Relaxed structures from a DFT study of SiCl adsorbed on Co/Si-terminated CoSi(100) precovered with 16.2 Si per nm²

They can include metastable forms and reference structures, such as a clean host or a free molecule. Learned potentials proposed many of the starting structures, and made any amorphous part.

A slab (ClCo48Si68), relaxed in rev-vdW-DF2 with the first 48 atoms held:
117
Lattice="12.4992 0 0 -3.1248 9.3744 0 0 0 27.5" pbc="T T F"
Co 0 2.219 6
Co 6.25 2.219 6
Co 3.125 5.344 6
Co 9.374 5.344 6
Co 0 8.469 6
Co 6.25 8.469 6
Si 0.983 0 6.055
Si 7.232 0 6.055
Si 4.107 3.125 6.055
Si 10.357 3.125 6.055
Si 0.983 6.25 6.055
Si 7.232 6.25 6.055
Si 4.687 0.58 6.874
Si 10.937 0.58 6.874
Co 2.468 1.562 6.929
Co 8.718 1.562 6.929
Si 1.562 3.704 6.874
Si 7.812 3.704 6.874
Co -0.657 4.687 6.929
Co 5.593 4.687 6.929
Si -1.562 6.829 6.874
Si 4.687 6.829 6.874
Co 2.468 7.812 6.929
Co 8.718 7.812 6.929
Co 4.687 2.468 8.21
Co 10.937 2.468 8.21
Co 1.562 5.593 8.21
Co 7.812 5.593 8.21
Co -1.562 8.718 8.21
Co 4.687 8.718 8.21
Si 0.58 1.562 8.264
Si 6.829 1.562 8.264
Si 3.704 4.687 8.264
Si 9.954 4.687 8.264
Si 0.58 7.812 8.264
Si 6.829 7.812 8.264
Co 5.344 0 9.138
Co 11.594 0 9.138
Si 3.125 0.983 9.084
Si 9.374 0.983 9.084
Co 2.219 3.125 9.138
Co 8.469 3.125 9.138
Si 0 4.107 9.084
Si 6.25 4.107 9.084
Co -0.906 6.25 9.138
Co 5.344 6.25 9.138
Si 3.125 7.232 9.084
Si 9.374 7.232 9.084
Co 0.002 2.224 10.445
Co 6.249 2.202 10.436
Co 3.112 5.325 10.424
Co 9.394 5.336 10.416
Co 0.007 8.475 10.442
Co 6.243 8.467 10.409
Si 0.99 0.007 10.489
Si 7.227 0.01 10.468
Si 4.105 3.108 10.492
Si 10.361 3.128 10.49
Si 0.977 6.249 10.498
Si 7.243 6.25 10.46
Si 4.695 0.567 11.332
Si 10.941 0.577 11.287
Co 8.739 1.559 11.335
Si 1.576 3.709 11.33
Si 7.826 3.704 11.263
Co 5.604 4.676 11.321
Si -1.552 6.839 11.29
Si 4.689 6.803 11.268
Co 8.735 7.798 11.312
Co 2.474 1.577 11.389
Co -0.634 4.688 11.36
Co 2.447 7.802 11.364
Co 7.851 5.596 12.601
Co 4.707 8.673 12.586
Si 0.572 1.563 12.722
Si 6.856 1.554 12.748
Co 4.691 2.427 12.701
Co 10.933 2.445 12.709
Si 3.736 4.663 12.695
Co 1.596 5.565 12.728
Si 6.815 7.839 12.674
Co -1.553 8.741 12.674
Si 9.96 4.656 12.751
Si 0.593 7.809 12.842
Si 6.318 3.985 13.414
Si 3.171 7.112 13.428
Si 9.394 0.889 13.52
Co 8.431 3.077 13.479
Si -0.018 4.066 13.532
Co -0.933 6.192 13.512
Si 9.437 7.108 13.457
Co 8.445 9.242 13.492
Si 3.117 0.904 13.574
Co 5.368 6.178 13.562
Co 2.357 9.291 13.643
Co 2.235 3.151 13.715
Si 7.358 6.442 14.77
Si 0.891 0.035 14.93
Si 4.383 8.952 14.871
Si 4.375 2.881 15.034
Si 10.802 2.592 15.058
Si 2.156 5.42 15.148
Si 0.757 2.367 15.407
Si 0.269 6.741 15.423
Si 0.734 9.054 15.491
Si 7.78 3.489 15.682
Si 5.686 4.838 15.676
Si -2.014 6.433 15.673
Si 4.2 6.671 15.657
Si 7.951 8.537 15.715
Si 5.657 1.03 15.838
Si 9.361 0.798 16.02
Si 2.529 3.485 16.435
Si 9.861 4.307 16.355
Si -2.485 8.341 17.034
Si 7.451 1.704 17.268
Cl 10.323 4.034 18.39

A slab (ClCo48Si68), relaxed in rev-vdW-DF2 with the first 48 atoms held:
117
Lattice="12.4992 0 0 -3.1248 9.3744 0 0 0 27.5" pbc="T T F"
Co 0 2.219 6
Co 6.25 2.219 6
Co 3.125 5.344 6
Co 9.374 5.344 6
Co 0 8.469 6
Co 6.25 8.469 6
Si 0.983 0 6.055
Si 7.232 0 6.055
Si 4.107 3.125 6.055
Si 10.357 3.125 6.055
Si 0.983 6.25 6.055
Si 7.232 6.25 6.055
Si 4.687 0.58 6.874
Si 10.937 0.58 6.874
Co 2.468 1.562 6.929
Co 8.718 1.562 6.929
Si 1.562 3.704 6.874
Si 7.812 3.704 6.874
Co -0.657 4.687 6.929
Co 5.593 4.687 6.929
Si -1.562 6.829 6.874
Si 4.687 6.829 6.874
Co 2.468 7.812 6.929
Co 8.718 7.812 6.929
Co 4.687 2.468 8.21
Co 10.937 2.468 8.21
Co 1.562 5.593 8.21
Co 7.812 5.593 8.21
Co -1.562 8.718 8.21
Co 4.687 8.718 8.21
Si 0.58 1.562 8.264
Si 6.829 1.562 8.264
Si 3.704 4.687 8.264
Si 9.954 4.687 8.264
Si 0.58 7.812 8.264
Si 6.829 7.812 8.264
Co 5.344 0 9.138
Co 11.594 0 9.138
Si 3.125 0.983 9.084
Si 9.374 0.983 9.084
Co 2.219 3.125 9.138
Co 8.469 3.125 9.138
Si 0 4.107 9.084
Si 6.25 4.107 9.084
Co -0.906 6.25 9.138
Co 5.344 6.25 9.138
Si 3.125 7.232 9.084
Si 9.374 7.232 9.084
Co 0.026 2.23 10.426
Co 6.231 2.209 10.436
Co 3.127 5.321 10.439
Co 9.371 5.338 10.427
Co 0.005 8.468 10.44
Co 6.259 8.451 10.415
Si 0.993 0.012 10.477
Si 7.233 0.012 10.45
Si 4.108 3.115 10.506
Si 10.365 3.142 10.455
Si 0.98 6.24 10.492
Si 7.238 6.251 10.492
Si 4.706 0.567 11.322
Si 10.932 0.574 11.259
Co 8.711 1.579 11.308
Si 1.574 3.705 11.329
Si 7.804 3.723 11.278
Co -0.639 4.69 11.345
Si -1.57 6.843 11.281
Si 4.701 6.798 11.286
Co 2.461 7.792 11.341
Co 8.729 7.832 11.34
Co 2.505 1.568 11.363
Co 5.605 4.675 11.362
Co 10.975 2.421 12.562
Co 4.739 8.696 12.554
Si 0.617 1.567 12.711
Si 6.834 1.566 12.731
Si 9.955 4.639 12.727
Si 3.753 4.66 12.744
Co 1.578 5.559 12.712
Co 7.82 5.615 12.672
Si 6.848 7.836 12.738
Co -1.559 8.733 12.682
Co 4.691 2.415 12.774
Si 0.584 7.762 12.781
Si 3.135 7.103 13.425
Si 3.138 0.908 13.512
Si 9.376 0.95 13.455
Co 8.442 3.096 13.502
Si 6.282 4.004 13.527
Co -0.965 6.177 13.47
Si 9.412 7.205 13.483
Co 11.523 0.024 13.569
Si -0.068 4.038 13.552
Co 2.25 9.265 13.623
Co 2.195 3.156 13.66
Co 5.338 6.217 13.675
Si 4.373 8.864 14.7
Si 11.399 2.083 14.861
Si 7.289 6.292 14.977
Si -1.563 9.077 15.048
Si 4.723 2.729 15.149
Si 2.134 5.101 15.1
Si 8.807 4.478 15.245
Si 1.195 1.961 15.394
Si 0.245 6.342 15.443
Si 0.795 8.646 15.401
Si 10.442 6.163 15.611
Si 9.196 2.239 15.732
Si 3.943 6.554 15.729
Si 7.974 8.454 15.659
Si 5.614 4.889 15.948
Si 5.657 0.638 15.997
Si 2.774 3.278 16.444
Si 5.904 9.365 16.472
Si -2.549 8.067 16.989
Si 3.888 8.45 17.277
Cl 3.348 8.108 19.267

A slab (ClCo48Si68), relaxed in rev-vdW-DF2 with the first 48 atoms held:
117
Lattice="12.4992 0 0 -3.1248 9.3744 0 0 0 27.5" pbc="T T F"
Co 0 2.219 6
Co 6.25 2.219 6
Co 3.125 5.344 6
Co 9.374 5.344 6
Co 0 8.469 6
Co 6.25 8.469 6
Si 0.983 0 6.055
Si 7.232 0 6.055
Si 4.107 3.125 6.055
Si 10.357 3.125 6.055
Si 0.983 6.25 6.055
Si 7.232 6.25 6.055
Si 4.687 0.58 6.874
Si 10.937 0.58 6.874
Co 2.468 1.562 6.929
Co 8.718 1.562 6.929
Si 1.562 3.704 6.874
Si 7.812 3.704 6.874
Co -0.657 4.687 6.929
Co 5.593 4.687 6.929
Si -1.562 6.829 6.874
Si 4.687 6.829 6.874
Co 2.468 7.812 6.929
Co 8.718 7.812 6.929
Co 4.687 2.468 8.21
Co 10.937 2.468 8.21
Co 1.562 5.593 8.21
Co 7.812 5.593 8.21
Co -1.562 8.718 8.21
Co 4.687 8.718 8.21
Si 0.58 1.562 8.264
Si 6.829 1.562 8.264
Si 3.704 4.687 8.264
Si 9.954 4.687 8.264
Si 0.58 7.812 8.264
Si 6.829 7.812 8.264
Co 5.344 0 9.138
Co 11.594 0 9.138
Si 3.125 0.983 9.084
Si 9.374 0.983 9.084
Co 2.219 3.125 9.138
Co 8.469 3.125 9.138
Si 0 4.107 9.084
Si 6.25 4.107 9.084
Co -0.906 6.25 9.138
Co 5.344 6.25 9.138
Si 3.125 7.232 9.084
Si 9.374 7.232 9.084
Co 6.242 2.201 10.431
Co 3.12 5.325 10.423
Co 9.396 5.334 10.422
Co -0.006 8.462 10.439
Co 6.264 8.476 10.414
Si 0.983 0.008 10.492
Si 7.235 0.015 10.457
Co -0.003 2.221 10.451
Si 4.102 3.112 10.474
Si 10.363 3.132 10.503
Si 0.979 6.242 10.49
Si 7.254 6.264 10.456
Si 4.684 0.558 11.305
Si 10.95 0.596 11.314
Si 1.575 3.711 11.319
Si 7.825 3.697 11.269
Co 5.612 4.684 11.306
Si -1.56 6.837 11.293
Si 4.71 6.808 11.261
Co 2.458 7.795 11.344
Co 8.732 7.828 11.339
Co 2.457 1.571 11.371
Co 8.734 1.579 11.362
Co -0.634 4.688 11.36
Co 7.846 5.571 12.574
Co 4.726 8.675 12.566
Si 6.811 1.542 12.721
Co 4.671 2.428 12.659
Si 3.755 4.671 12.674
Co 1.613 5.576 12.718
Si 6.841 7.834 12.694
Co -1.561 8.74 12.692
Si 0.573 1.576 12.755
Co 10.932 2.465 12.754
Si 9.952 4.635 12.788
Si 0.578 7.793 12.791
Si 6.264 3.981 13.407
Si 3.182 7.106 13.397
Si 3.131 0.905 13.524
Si 9.36 0.88 13.489
Si 0.015 4.079 13.513
Co -0.942 6.197 13.511
Si 9.436 7.111 13.467
Co 8.364 3.046 13.616
Co 5.42 6.165 13.58
Co 2.271 9.284 13.584
Co 8.409 9.294 13.637
Co 2.264 3.185 13.704
Si 7.421 6.346 14.773
Si 4.252 8.853 14.79
Si -2.041 9.365 14.95
Si 4.447 2.792 14.972
Si 2.279 5.273 15.131
Si 11.174 2.785 15.158
Si 0.438 6.636 15.33
Si 0.997 2.285 15.445
Si 0.8 8.976 15.449
Si 8.047 1.746 15.638
Si 7.995 4.169 15.646
Si 4.218 6.625 15.644
Si 5.63 4.747 15.733
Si -1.801 6.422 15.732
Si 10.189 0.763 15.829
Si 5.704 1.002 15.905
Si 8.299 8.21 15.861
Si 2.707 3.409 16.517
Si 10.132 4.367 16.559
Si -2.162 8.311 17.088
Cl 10.466 4.029 18.59
